Relaxed structures: Fm-3m AcH2(111) on Fm-3m SrF2(111)

1 cell of AcH2(111) on 1 of SrF2(111), with [01-1] along [10-1]; the film is strained by −2.2% and −2.2% in the plane and +1.5% along its normal. The learned potential PET-MAD placed the film on the substrate, for up to three pairs of terminations. DFT then relaxed up to 6 Å on each side of the interface, with the rest of the substrate held and the rest of the film rigid, and the same atoms of each slab alone.

The interface (4 Ac, 12 F, 8 H and 6 Sr atoms), relaxed in r2SCAN+rVV10:
30
Lattice="4.0827 0 0 -2.0414 3.5358 0 0 0 46.08" pbc="T T F"
F 0.004 0.002 7.118
Sr 2.043 1.178 7.934
F 0.004 2.357 8.772
F 2.043 1.18 10.41
Sr -0.002 2.357 11.25
F 0 0 12.086
F 0 2.357 13.753
Sr 0 0 14.587
F 2.041 1.179 15.42
F 0 0 17.087
Sr 2.041 1.179 17.92
F 0 2.357 18.754
F 2.041 1.179 20.42
Sr 0 2.357 21.249
F 0 0 22.079
F 0.001 2.357 23.743
Sr 0.001 0 24.576
F 2.042 1.179 25.413
H 0.001 0.001 27.085
Ac 2.043 1.179 28.062
H 0.004 2.356 28.871
H 2.045 1.178 30.56
Ac 0.003 2.357 31.434
H -0.001 0.002 32.337
H -0.001 2.359 33.998
Ac 0 0.005 34.861
H 2.039 1.185 35.764
H 2.034 3.533 37.392
Ac 2.036 1.181 38.236
H -0.007 2.361 39.032

The strained slab of Fm-3m AcH2(111) alone (4 Ac and 8 H atoms), relaxed in r2SCAN+rVV10:
12
Lattice="4.0827 0 0 -2.0414 3.5358 0 0 0 25.6" pbc="T T F"
H 0.005 0.001 6.737
Ac 2.047 1.179 7.733
H 0.008 2.357 8.525
H 2.05 1.177 10.166
Ac 0.008 2.355 11.073
H 0.005 0 11.969
H 0.005 2.357 13.63
Ac 0.006 0.002 14.494
H 2.045 1.183 15.396
H 2.04 3.53 17.024
Ac 2.042 1.179 17.869
H -0.001 2.359 18.664
